Relaxed crystal structures

BeSO4·4H2O (P-4m2), relaxed in r2SCAN+rVV10:
{"group": "P-4m2", "cell": {"a": 6.199, "c": 4.442}, "sites": [["Be", "1a", 0, 0, 0], ["H", "8l", 0.1294, 0.3083, 0.2394], ["S", "1c", 0.5, 0.5, 0.5], ["O", "4j", 0.2219, 0, 0.8113], ["O", "4k", 0.3033, 0.5, 0.3112]]}

MgSO3·5H2O (Cm), relaxed in r2SCAN+rVV10:
{"group": "Cm", "cell": {"a": 7.971, "b": 7.657, "c": 6.529, "beta": 107.63}, "sites": [["Mg", "2a", 0, 0, 0], ["H", "4b", 0.0634, 0.2286, 0.3083], ["H", "4b", 0.1142, 0.1559, 0.6844], ["H", "4b", 0.1607, 0.397, 0.8425], ["H", "4b", 0.3817, 0.1945, 0.1631], ["H", "4b", 0.431, 0.2703, 0.6861], ["S", "2a", 0.3337, 0, 0.4538], ["O", "2a", 0.2563, 0, 0.2048], ["O", "2a", 0.735, 0, 0.8524], ["O", "4b", 0.0449, 0.186, 0.7819], ["O", "4b", 0.2515, 0.1597, 0.5284], ["O", "4b", 0.4646, 0.2907, 0.1787]]}

NiSO4·4H2O (P1), relaxed in r2SCAN+rVV10:
{"group": "P1", "cell": {"a": 4.71, "b": 5.25, "c": 6.039, "alpha": 106.72, "beta": 89.68, "gamma": 99.45}, "sites": [["Ni", "1a", 0, 0, 0], ["S", "1a", 0.5641, 0.334, 0.3202], ["O", "1a", 0.3964, 0.2441, 0.0955], ["O", "1a", 0.8637, 0.2747, 0.2748], ["O", "1a", 0.5925, 0.6274, 0.4248], ["O", "1a", 0.4313, 0.1891, 0.4833], ["O", "1a", 0.6338, 0.7233, 0.923], ["O", "1a", 0.1537, 0.7671, 0.1761], ["O", "1a", 0.8933, 0.2268, 0.7903], ["O", "1a", 0.1211, 0.7465, 0.7014], ["H", "1a", 0.6863, 0.5449, 0.8904], ["H", "1a", 0.4734, 0.7256, 0.0276], ["H", "1a", 0.2464, 0.8873, 0.3237], ["H", "1a", 0.0524, 0.5994, 0.1985], ["H", "1a", 1.0527, 0.2679, 0.6957], ["H", "1a", 0.727, 0.1509, 0.681], ["H", "1a", 0.3069, 0.723, 0.6323], ["H", "1a", 0.97, 0.7053, 0.5809]]}

MgSO3·5H2O (P1), no spin, relaxed in r2SCAN+rVV10:
{"group": "P1", "cell": {"a": 4.758, "b": 5.31, "c": 6.627, "alpha": 84.62, "beta": 102.86, "gamma": 100.58}, "sites": [["Mg", "1a", 0, 0, 0], ["S", "1a", 0.6309, 0.1967, 0.2977], ["O", "1a", 0.4253, 0.1687, 0.0865], ["O", "1a", 0.9331, 0.1713, 0.255], ["O", "1a", 0.5503, -0.0494, 0.4317], ["O", "1a", 0.6216, 0.7401, 0.928], ["O", "1a", 0.184, 0.6798, 0.1465], ["O", "1a", 0.8504, 0.3143, 0.8212], ["O", "1a", 0.0541, 0.8785, 0.7145], ["O", "1a", 0.294, 0.4077, 0.6051], ["H", "1a", 0.6697, 0.5729, 0.9144], ["H", "1a", 0.4578, 0.7077, 0.9996], ["H", "1a", 0.3256, 0.7469, 0.2716], ["H", "1a", 0.093, 0.5029, 0.1744], ["H", "1a", 0.6581, 0.2929, 0.728], ["H", "1a", 0.9929, 0.3916, 0.7366], ["H", "1a", 0.8855, 0.8999, 0.6012], ["H", "1a", 0.2274, 0.931, 0.6575], ["H", "1a", 0.3767, 0.582, 0.5684], ["H", "1a", 0.1936, 0.3277, 0.475]]}

MgSO3·5H2O (P1), no spin, relaxed in r2SCAN+rVV10:
{"group": "P1", "cell": {"a": 6.412, "b": 5.403, "c": 6.153, "alpha": 71.99, "beta": 114.41, "gamma": 114.85}, "sites": [["Mg", "1a", 0, 0, 0], ["S", "1a", 0.8105, 0.9704, 0.4452], ["O", "1a", 0.9811, 0.0975, 0.2903], ["O", "1a", -0.0268, 0.8824, 0.6967], ["O", "1a", 0.6239, 0.7022, 0.3516], ["O", "1a", 0.3751, 0.1991, 0.0795], ["O", "1a", 0.6209, 0.8246, 0.8916], ["O", "1a", 0.1101, 0.6638, 0.2068], ["O", "1a", 0.967, 0.369, 0.7755], ["O", "1a", 0.4391, 0.2442, 0.659], ["H", "1a", 0.4719, 0.3482, 0.1725], ["H", "1a", 0.413, 0.2598, 0.9271], ["H", "1a", 0.5499, 0.9693, 0.7899], ["H", "1a", 0.5815, 0.7781, 0.0402], ["H", "1a", 0.2858, 0.708, 0.263], ["H", "1a", 0.0408, 0.4618, 0.2223], ["H", "1a", 0.8683, 0.344, 0.6099], ["H", "1a", 0.9935, 0.5616, 0.7772], ["H", "1a", 0.5235, 0.4207, 0.5761], ["H", "1a", 0.276, 0.1781, 0.5441]]}

MgSO3·5H2O (P1), no spin, relaxed in r2SCAN+rVV10:
{"group": "P1", "cell": {"a": 4.991, "b": 5.201, "c": 6.899, "alpha": 97.94, "beta": 107.15, "gamma": 101.28}, "sites": [["Mg", "1a", 0, 0, 0], ["S", "1a", 0.6435, 0.2691, 0.2771], ["O", "1a", 0.413, 0.246, 0.0665], ["O", "1a", 0.9251, 0.266, 0.2202], ["O", "1a", 0.694, 0.5533, 0.3923], ["O", "1a", 0.608, 0.7126, 0.9199], ["O", "1a", 0.175, 0.758, 0.1869], ["O", "1a", 0.8331, 0.2256, 0.7881], ["O", "1a", 0.1004, 0.8155, 0.7396], ["O", "1a", 0.2643, 0.2671, 0.5985], ["H", "1a", 0.5709, 0.5635, 0.9894], ["H", "1a", 0.4223, 0.7632, 0.8761], ["H", "1a", 0.3768, 0.7673, 0.2579], ["H", "1a", 0.0705, 0.5773, 0.1896], ["H", "1a", 0.6351, 0.2002, 0.6979], ["H", "1a", 0.9566, 0.2619, 0.7038], ["H", "1a", 0.9433, 0.6953, 0.6157], ["H", "1a", 0.1745, -0.0326, 0.6844], ["H", "1a", 0.3856, 0.4475, 0.6618], ["H", "1a", 0.1659, 0.2647, 0.4503]]}

MgSO3·5H2O (P1), no spin, relaxed in r2SCAN+rVV10:
{"group": "P1", "cell": {"a": 5.01, "b": 5.112, "c": 6.934, "alpha": 98.95, "beta": 102.38, "gamma": 102.44}, "sites": [["Mg", "1a", 0, 0, 0], ["S", "1a", 0.616, 0.2405, 0.2823], ["O", "1a", 0.4085, 0.2642, 0.0913], ["O", "1a", 0.8981, 0.2558, 0.2185], ["O", "1a", 0.6721, 0.505, 0.4348], ["O", "1a", 0.6154, 0.6918, 0.9212], ["O", "1a", 0.1381, 0.7519, 0.1807], ["O", "1a", 0.8415, 0.2232, 0.8007], ["O", "1a", 0.1214, 0.8188, 0.7413], ["O", "1a", 0.2241, 0.2537, 0.5789], ["H", "1a", 0.5424, 0.5671, 1.0044], ["H", "1a", 0.4446, 0.7296, 0.8429], ["H", "1a", 0.3282, 0.8059, 0.2684], ["H", "1a", 0.0479, 0.5672, 0.1971], ["H", "1a", 0.7642, 0.3765, 0.8374], ["H", "1a", 0.9716, 0.2801, 0.7188], ["H", "1a", 0.9692, 0.6921, 0.6297], ["H", "1a", 0.1927, -0.0288, 0.6776], ["H", "1a", 0.4059, 0.3688, 0.5765], ["H", "1a", 0.1084, 0.2301, 0.44]]}

MgSO3·5H2O (P1), relaxed in r2SCAN+rVV10:
{"group": "P1", "cell": {"a": 5.009, "b": 5.112, "c": 6.935, "alpha": 98.95, "beta": 102.37, "gamma": 102.45}, "sites": [["Mg", "1a", 0, 0, 0], ["S", "1a", 0.616, 0.2405, 0.2823], ["O", "1a", 0.4085, 0.2643, 0.0913], ["O", "1a", 0.8982, 0.2558, 0.2185], ["O", "1a", 0.6721, 0.505, 0.4349], ["O", "1a", 0.6154, 0.6919, 0.9212], ["O", "1a", 0.1381, 0.7519, 0.1806], ["O", "1a", 0.8415, 0.2231, 0.8007], ["O", "1a", 0.1214, 0.8189, 0.7413], ["O", "1a", 0.2241, 0.2538, 0.5789], ["H", "1a", 0.5424, 0.5672, 0.0045], ["H", "1a", 0.4446, 0.7296, 0.8429], ["H", "1a", 0.3282, 0.806, 0.2683], ["H", "1a", 0.0479, 0.5672, 0.197], ["H", "1a", 0.7641, 0.3764, 0.8375], ["H", "1a", 0.9716, 0.28, 0.7188], ["H", "1a", 0.9692, 0.6921, 0.6298], ["H", "1a", 0.1927, 0.9713, 0.6776], ["H", "1a", 0.4059, 0.3689, 0.5765], ["H", "1a", 0.1083, 0.2302, 0.44]]}

MgSO3·5H2O (P1), relaxed in r2SCAN:
{"group": "P1", "cell": {"a": 5.057, "b": 5.166, "c": 7.017, "alpha": 98.98, "beta": 102.1, "gamma": 103.23}, "sites": [["Mg", "1a", 0, 0, 0], ["S", "1a", 0.6157, 0.2334, 0.2794], ["O", "1a", 0.41, 0.2631, 0.0939], ["O", "1a", 0.8954, 0.2525, 0.2153], ["O", "1a", 0.6753, 0.4901, 0.4362], ["O", "1a", 0.6144, 0.6894, 0.9196], ["O", "1a", 0.1311, 0.7495, 0.1751], ["O", "1a", 0.8465, 0.2203, 0.8023], ["O", "1a", 0.1194, 0.8183, 0.7423], ["O", "1a", 0.2208, 0.2488, 0.5748], ["H", "1a", 0.5431, 0.5661, 0.0025], ["H", "1a", 0.4457, 0.7256, 0.8433], ["H", "1a", 0.3199, 0.8086, 0.2614], ["H", "1a", 0.0431, 0.5664, 0.1932], ["H", "1a", 0.7688, 0.3705, 0.8371], ["H", "1a", 0.971, 0.2747, 0.7175], ["H", "1a", 0.9696, 0.6888, 0.6332], ["H", "1a", 0.1891, 0.9675, 0.6774], ["H", "1a", 0.4033, 0.3596, 0.5706], ["H", "1a", 0.1054, 0.2265, 0.4386]]}

NiSO3·5H2O (P1), relaxed in r2SCAN+rVV10:
{"group": "P1", "cell": {"a": 4.945, "b": 5.103, "c": 6.881, "alpha": 99.87, "beta": 102.49, "gamma": 101.7}, "sites": [["Ni", "1a", 0, 0, 0], ["S", "1a", 0.6141, 0.242, 0.2788], ["O", "1a", 0.4101, 0.2652, 0.0825], ["O", "1a", 0.9073, 0.2614, 0.2222], ["O", "1a", 0.6646, 0.5069, 0.4339], ["O", "1a", 0.6181, 0.695, 0.9173], ["O", "1a", 0.1409, 0.7555, 0.1825], ["O", "1a", 0.8351, 0.2142, 0.7992], ["O", "1a", 0.1209, 0.8091, 0.744], ["O", "1a", 0.2223, 0.2405, 0.5838], ["H", "1a", 0.5484, 0.5838, 0.0086], ["H", "1a", 0.4441, 0.7363, 0.8414], ["H", "1a", 0.3323, 0.8143, 0.2729], ["H", "1a", 0.0509, 0.5705, 0.1976], ["H", "1a", 0.7722, 0.3744, 0.8507], ["H", "1a", 0.9789, 0.2743, 0.7265], ["H", "1a", 0.9604, 0.6845, 0.6334], ["H", "1a", 0.1882, 0.9623, 0.6804], ["H", "1a", 0.4074, 0.3579, 0.5905], ["H", "1a", 0.1105, 0.2246, 0.443]]}
